Relaxed surfaces of Ni2Al2NaGe2SbO12 (R3)

Miller indices refer to the conventional cell with roughly a = 5.0 Å, c = 27.9 Å. A slab's termination, or an adsorbate's site, needn't be the most stable one. Unless it was free, the lattice is the bulk crystal's, which may come from another functional.

A (10-14) slab (6 Al, 6 Ge, 3 Na, 6 Ni, 36 O and 3 Sb atoms, net moment 10 μB), relaxed in r2SCAN+U with the first 20 atoms held:
60
Lattice="5.0135 0 0 0 10.6091 0 0 0 24.4583" pbc="T T F"
O 1.652 4.462 11.048
O 0.819 1.903 11.099
O 0.864 7.12 11.271
O 1.545 9.821 11.317
Sb 2.507 0.978 11.491
Ge 0 3.631 11.491
Al 2.507 6.3 11.48
Ge 0 8.882 11.526
O 3.949 10.275 12.014
O 3.504 2.557 12.103
O 4.116 5.175 12.143
O 3.564 7.673 12.121
Ni 2.507 4.086 12.922
Al 0 6.663 12.971
Na 0 1.095 13.142
Ni 2.507 9.19 13.053
O 0.691 3.33 13.291
O 2.026 0.575 13.41
O 1.753 5.983 13.384
O 0.585 8.49 13.375
O 3.311 10.315 7.319
O 4.111 7.386 7.401
O 4.124 2.291 7.538
O 3.308 4.818 7.62
Sb 4.981 9.276 7.63
Ge 2.679 1.283 8.029
Ge 2.701 6.482 7.978
Al 4.817 3.921 8.075
O 1.531 7.778 8.145
O 1.072 0.306 8.316
O 1.612 2.8 8.498
O 0.987 5.232 8.478
Ni 0.077 1.701 9.275
Al 2.408 4.287 9.347
Ni 0.105 6.868 9.309
Na 2.474 9.258 9.449
O 4.626 8.818 9.62
O 3.287 0.904 9.706
O 3.119 6.154 9.747
O 4.186 3.628 9.793
O 4.167 6.786 14.593
O 3.278 4.219 14.703
O 3.4 9.458 14.742
O 4.092 1.557 14.924
Al 0.005 8.688 15.092
Ge 2.513 0.706 15.211
Sb 4.968 3.358 15.246
Ge 2.554 5.918 15.166
O 1.497 2.087 15.777
O 1.568 7.507 15.818
O 1.063 10.021 15.772
O 0.971 4.995 15.866
Al 2.65 8.991 16.332
Ni 4.952 6.531 16.426
Ni 4.944 0.968 16.637
O 3.369 5.733 16.809
O 4.24 8.2 16.773
O 3.142 0.09 16.893
O 4.531 2.905 17.088
Na 2.415 3.619 17.372

A (01-15) slab (8 Al, 8 Ge, 4 Na, 8 Ni, 48 O and 4 Sb atoms, net moment 16 μB), relaxed in r2SCAN+U with the first 36 atoms held:
80
Lattice="5.0135 0 0 2.5068 11.4632 0 0 0 29.2115" pbc="T T F"
O 1.652 3.987 11.682
O 6.071 6.688 11.699
Ni 2.507 2.088 11.895
Sb 2.507 11.223 11.867
O 7.039 9.273 12.069
Na 5.014 9.687 12.482
O 3.326 0.416 12.628
O 4.116 3.163 12.695
Ge 2.507 7.623 12.668
O 3.092 5.743 12.86
Ni 5.014 6.264 13.428
O 4.052 8.109 13.499
Al 2.507 4.138 13.564
O 3.504 11.124 13.556
O 1.753 2.228 13.843
O 6.456 7.584 14.145
O 5.878 4.587 14.28
Ge 2.507 0.571 14.393
Al 5.014 2.829 14.364
O 5.705 10.228 14.656
O 4.159 1.246 15.049
O 3.564 3.947 15.067
Sb 5.014 8.482 15.234
Ni 2.507 10.81 15.263
O 4.533 6.533 15.436
Na 2.507 6.946 15.85
Ge 5.014 4.882 16.036
O 3.326 9.138 15.995
O 1.609 0.422 16.062
O 5.599 3.002 16.228
Ni 2.507 3.523 16.795
Al 5.014 1.397 16.931
O 1.545 5.369 16.866
O 6.01 8.383 16.924
O 6.766 10.95 17.211
O 3.949 4.843 17.512
O 3.522 3.82 7.607
Na 0.116 0.227 7.931
O 2.467 0.823 7.93
O 3.704 9.765 8.301
Sb 2.625 2.537 8.634
Ni 4.969 4.684 8.574
O 0.84 3.043 9.164
O 1.293 5.81 9.388
Ge 5.008 10.133 9.371
O 5.718 8.484 9.545
Ni 2.587 9.048 9.949
O 6.557 10.898 9.932
Al 5.157 6.948 10.223
O 3.564 2.236 10.26
O 4.105 4.771 10.393
O 3.411 7.26 10.72
O 3.966 10.382 10.821
Al 2.438 5.551 10.894
Ge 5.006 3.248 11.063
O 0.725 1.496 11.29
O 3.392 1.879 17.622
Al 2.483 0.048 17.706
Ge 2.462 9.29 17.762
O 3.204 7.461 17.978
O 1.056 1.363 18.43
O 4.056 10.001 18.358
Ni 4.953 8.177 18.54
Sb 2.561 5.733 18.656
O 2.001 3.834 18.995
Ge 2.538 2.071 19.286
O 5.827 6.385 19.259
O 6.528 9.124 19.295
O 2.9 0.202 19.498
Na 4.89 3.866 19.797
Al 4.523 10.265 20.339
O 3.648 5.734 20.415
O 3.958 8.417 20.469
O 3.515 2.309 20.715
Ge 4.942 6.964 20.768
Ni 4.1 0.446 21.062
Al 7.013 9.147 21.058
O 3.017 10.658 21.068
O 5.704 10.217 21.634
O 6.304 7.513 21.68

A (11-26) slab (10 Al, 10 Ge, 5 Na, 10 Ni, 60 O and 5 Sb atoms, net moment 18 μB), relaxed in r2SCAN+U with the first 33 atoms held:
100
Lattice="8.6837 0 0 2.8946 10.2066 0 0 0 25.4975" pbc="T T F"
O 5.613 4.705 10.793
O 6.964 9.64 10.75
O 8.757 4.618 10.948
O 10.292 9.546 10.918
Na 8.684 2.315 11.383
Al 10.131 7.692 11.537
Sb 5.789 3.014 11.777
Al 7.236 8.136 11.788
O 2.558 1.049 12.443
O 6.067 1.1 12.353
O 7.295 6.209 12.548
O 4.259 6.188 12.585
Ni 4.342 9.497 12.555
Ni 2.895 4.603 12.673
O 10.156 6.138 12.673
O 8.795 8.546 12.691
Ge 10.131 9.998 12.838
O 8.743 0.813 12.861
O 7.339 3.536 12.865
Ge 8.684 4.951 12.87
O 2.622 8.409 12.934
O 1.271 3.474 12.976
O 4.416 3.386 13.131
O 5.95 8.314 13.102
Na 4.342 1.084 13.566
Al 5.789 6.461 13.721
Sb 1.447 1.783 13.961
Al 2.895 6.905 13.971
O 4.619 10.075 14.537
O 9.794 10.024 14.626
O 2.953 4.978 14.732
Ni 8.684 8.266 14.739
O 8.601 4.957 14.769
Sb 5.966 5.463 7.388
O 6.168 3.521 7.688
O 2.486 3.511 7.991
Al 4.549 0.015 8.17
Ni 1.419 1.867 8.212
O 7.296 8.513 8.202
O 5.855 1.023 8.309
O 8.686 3.344 8.347
Ni 2.909 7.084 8.386
O 10.082 8.48 8.372
O 4.096 8.608 8.384
O 8.42 0.848 8.489
Ge 7.239 2.274 8.515
O 7.447 5.992 8.545
O 9.96 5.98 8.492
O 2.98 0.509 8.665
O 4.485 5.804 8.689
Ge 8.716 7.372 8.714
Na 4.368 3.425 8.973
Al 5.508 8.814 9.44
Al 2.78 9.474 9.386
Sb 1.45 4.267 9.453
O 1.689 2.321 10.135
O 6.895 2.328 10.274
Ni 5.816 0.554 10.447
O 2.904 7.31 10.413
Ni 7.222 5.804 10.535
O 5.769 7.335 10.514
O 8.573 7.393 10.512
O 4.398 9.845 10.537
Ge 2.833 1.032 10.671
O 4.389 2.031 10.653
O 3.002 4.697 10.655
Ge 4.289 6.11 10.679
Ni 7.222 3.422 14.827
O 4.453 7.301 14.901
Ge 4.251 3.619 14.955
O 5.715 4.832 14.976
O 7.021 7.156 15.031
O 5.623 2.242 15.12
O 2.958 2.274 15.083
Ge 5.805 8.772 15.069
O 7.327 9.754 15.06
O 8.697 2.112 15.227
O 10.297 7.155 15.223
Al 1.626 5.214 16.013
Sb 5.771 0.588 16.229
Al 7.526 5.937 16.217
Na 3.201 10.044 16.245
O 4.192 3.667 16.829
O 5.421 8.69 16.81
O 1.41 3.675 16.949
O 7.376 3.913 16.913
Ge 8.669 2.48 17.016
Al 5.685 4.456 16.984
Ni 4.288 7.249 16.98
Ge 10.245 7.552 17.05
O 8.953 8.884 16.976
Ni 2.828 2.333 17.143
O 9.001 6.208 17.138
O 2.803 6.079 17.196
O 7.315 1.253 17.284
O 5.997 6.099 17.322
O 4.325 1.023 17.467
O 2.968 8.437 17.613
O 1.28 1.398 17.674
Na 6.922 9.151 18.304

A (1 0 -1 10) slab (10 Al, 10 Ge, 5 Na, 10 Ni, 60 O and 5 Sb atoms, net moment 19.4 μB), relaxed in r2SCAN+U with the first 37 atoms held:
100
Lattice="5.0135 0 0 0 16.9853 0 0 0 26.0449" pbc="T T F"
O 3.504 7.413 11.075
Sb 2.507 5.725 11.199
Ni 2.507 9.146 11.16
Al 0 14.229 11.181
O 1.057 15.744 11.172
Ni 0 0.528 11.364
O 4.159 12.383 11.578
O 1.545 4.054 11.798
O 0.691 8.621 11.817
O 3.092 0.034 11.955
O 3.949 4.764 12.233
Ge 2.507 11.822 12.334
O 1.609 13.496 12.262
Ge 0 3.295 12.389
Al 2.507 15.195 12.373
Na 0 6.538 12.64
O 3.326 10.092 12.721
O 0.864 1.594 12.914
O 4.259 14.758 13.037
O 2.026 6.182 13.105
O 0.997 11.113 13.347
O 3.564 2.458 13.444
Ni 0 12.845 13.433
Al 2.507 0.943 13.453
Sb 0 9.424 13.471
Ni 2.507 4.227 13.637
O 1.652 16.082 13.851
O 4.052 7.753 14.07
O 3.198 12.321 14.09
O 0.585 3.733 14.228
O 4.116 0.21 14.535
O 1.442 8.463 14.506
Al 0 1.909 14.645
Ge 0 15.521 14.606
Ge 2.507 6.995 14.662
Na 2.507 10.237 14.913
O 0.819 13.792 14.993
O 4.935 13.729 6.765
O 4.028 4.577 7.117
O 2.853 9.508 7.351
O 1.793 6.398 7.636
Na 4.93 15.738 7.688
Ge 2.576 4.833 7.94
Al 2.632 7.926 8.021
Ge 4.908 12.608 7.968
O 0.753 11.146 8.429
O 1.262 3.804 8.509
O 2.077 15.606 8.505
Ni 0.066 5.591 8.578
O 4.261 7.439 8.562
Al 2.429 10.488 8.742
Sb 0.058 1.937 8.839
O 3.357 12.097 8.764
Ni 2.412 13.851 9.111
O 1.621 8.74 9.375
O 4.16 0.152 9.502
O 3.344 4.952 9.621
O 1.592 1.071 9.734
O 0.529 13.295 9.658
O 4.094 9.83 10.03
Ge 2.523 16.484 9.982
Ge 4.999 8.124 10.068
Al 0.039 11.4 10.24
Na 2.545 2.854 10.361
O 0.86 6.378 10.36
O 3.349 14.796 10.649
O 4.619 2.464 10.76
O 1.751 11.071 10.808
O 3.367 5.327 15.143
O 1.732 1.489 15.369
O 4.509 9.867 15.353
O 3.526 14.83 15.647
Al 5.008 4.696 15.696
Ni 2.484 16.539 15.674
O 1.115 6.179 15.763
Sb 2.481 13.176 15.816
Ni 0.051 7.896 15.886
O 4.178 2.703 16.071
O 3.201 7.543 16.4
O 0.683 16.062 16.401
O 1.585 11.355 16.465
O 1.601 3.91 16.91
Ge 4.995 10.52 16.917
O 4.145 12.116 16.946
Ge 2.565 2.229 16.971
Al 2.598 5.528 17.014
O 3.171 0.412 17.282
O 4.288 4.949 17.399
O 0.879 9.028 17.456
O 2.167 13.512 17.71
Ni 4.987 3.319 17.845
Al 2.492 8.413 17.796
Sb 4.956 0.08 17.91
Na 4.957 14.041 17.932
O 0.973 1.712 18.054
O 3.508 9.878 18.068
Ni 2.653 11.648 18.087
O 2.31 6.738 18.358
O 3.457 2.662 18.512
O 4.973 15.882 19.28

A (0001) slab (4 Al, 4 Ge, 2 Na, 4 Ni, 24 O and 2 Sb atoms, net moment 6 μB), relaxed in r2SCAN+U with the first 19 atoms held:
40
Lattice="5.0135 0 0 -2.5068 4.3418 0 0 0 31.7982" pbc="T T F"
Al 2.507 1.447 11.877
O 3.564 0.161 12.677
O 0.864 1.175 12.677
O 3.092 3.006 12.677
Ni 0 2.895 13.439
Ge 0 0 14.014
O -0.481 1.507 14.916
O 1.442 3.172 14.916
O -0.961 4.005 14.916
Na 2.507 1.447 15.498
Sb 0 2.895 16.3
O 3.198 0.103 17.29
O 0.997 1.521 17.29
O 3.326 2.718 17.29
Ni 0 0 18.124
Ge 2.507 1.447 18.524
O 1.609 0.058 19.462
O 4.159 1.364 19.462
O 1.753 2.919 19.462
Sb 0 0 7.453
O 0.735 1.562 8.395
O -1.522 2.925 8.395
O 0.787 4.197 8.395
Ni 2.507 1.447 9.277
Ge 0 2.895 9.58
O 1.745 0.016 10.569
O 4.127 1.503 10.569
O 1.649 2.823 10.569
Al 0 0 11.354
Al 0 2.895 20.208
Al 0 0 20.775
O 0.7 1.55 21.545
O -1.514 2.96 21.545
O 0.814 4.173 21.545
Ni 2.507 1.447 22.604
Ge 0 2.895 22.849
O 2.006 0.066 23.697
O 3.953 1.704 23.697
O 1.561 2.571 23.697
Na 0 0 24.572

A (01-18) slab (8 Al, 8 Ge, 4 Na, 8 Ni, 48 O and 4 Sb atoms, net moment 15.8 μB), relaxed in r2SCAN+U with the first 32 atoms held:
80
Lattice="5.0135 0 0 0 14.5978 0 0 0 25.4554" pbc="T T F"
O 3.092 1.96 11.024
O 2.026 5.578 11.068
O 3.198 9.354 11.162
O 1.753 12.911 11.17
Al 2.507 0.236 11.339
Ge 2.507 3.834 11.271
Sb 2.507 7.522 11.322
Ge 2.507 11.172 11.323
Na 0 5.885 11.566
Ni 0 2.336 11.697
Al 0 13.375 11.815
Ni 0 9.78 11.886
O 0.864 0.508 12.139
O 4.159 11.678 12.117
O 4.052 4.116 12.191
O 0.819 7.985 12.214
O 1.442 3.455 12.699
O 3.564 14.301 12.757
O 3.504 7.035 12.943
O 1.609 10.642 12.912
O 4.533 2.134 13.713
O 0.585 13.114 13.669
O 0.691 5.91 13.806
O 4.259 9.467 13.814
Ge 0 0.39 13.916
Sb 0 4.078 13.966
Ge 0 7.729 13.967
Al 0 11.39 13.983
Na 2.507 2.442 14.211
Ni 2.507 13.49 14.341
Ni 2.507 6.337 14.531
Al 2.507 9.932 14.46
O 3.682 6.832 7.511
Na 2.61 8.828 7.507
O 1.437 2.81 7.74
O 4.856 9.427 7.811
O 4.073 13.735 7.757
O 1.302 12.201 7.991
O 0.657 5.259 8.486
O 4.205 1.847 8.551
Ge 4.982 6.94 8.634
Ge 4.884 0.219 8.801
Al 0.074 3.574 8.762
Sb 0.118 10.995 8.763
Ni 2.544 5.82 8.974
Ni 2.641 13.185 9.029
Al 2.489 2.244 9.133
O 1.615 0.485 9.291
O 1.507 7.602 9.327
O 3.365 3.966 9.425
O 3.439 11.465 9.574
O 3.948 6.939 10.112
O 1.072 3.108 10.207
O 4.094 14.141 10.346
O 1.046 10.453 10.366
O 1.644 8.232 14.708
O 3.356 11.693 14.744
O 1.566 0.652 14.837
O 3.28 4.514 14.753
O 3.962 14.529 15.394
O 4.089 7.189 15.473
O 1.041 10.882 15.522
O 0.982 3.59 15.609
O 3.065 9.659 16.24
Ge 2.664 4.474 16.469
O 1.69 5.999 16.534
Ge 2.631 11.556 16.459
O 1.877 13.202 16.615
Sb 2.328 0.672 16.679
Al 2.432 7.981 16.712
O 3.071 2.695 16.8
Al 4.847 6.737 17.121
Ni 4.834 9.868 17.107
Ni 4.959 3.008 17.19
O 4.212 4.918 17.317
O 0.824 8.263 17.326
O 0.677 1.251 17.533
Na 4.844 13.575 17.502
O 3.913 11.562 17.641
O 3.508 7.486 17.98
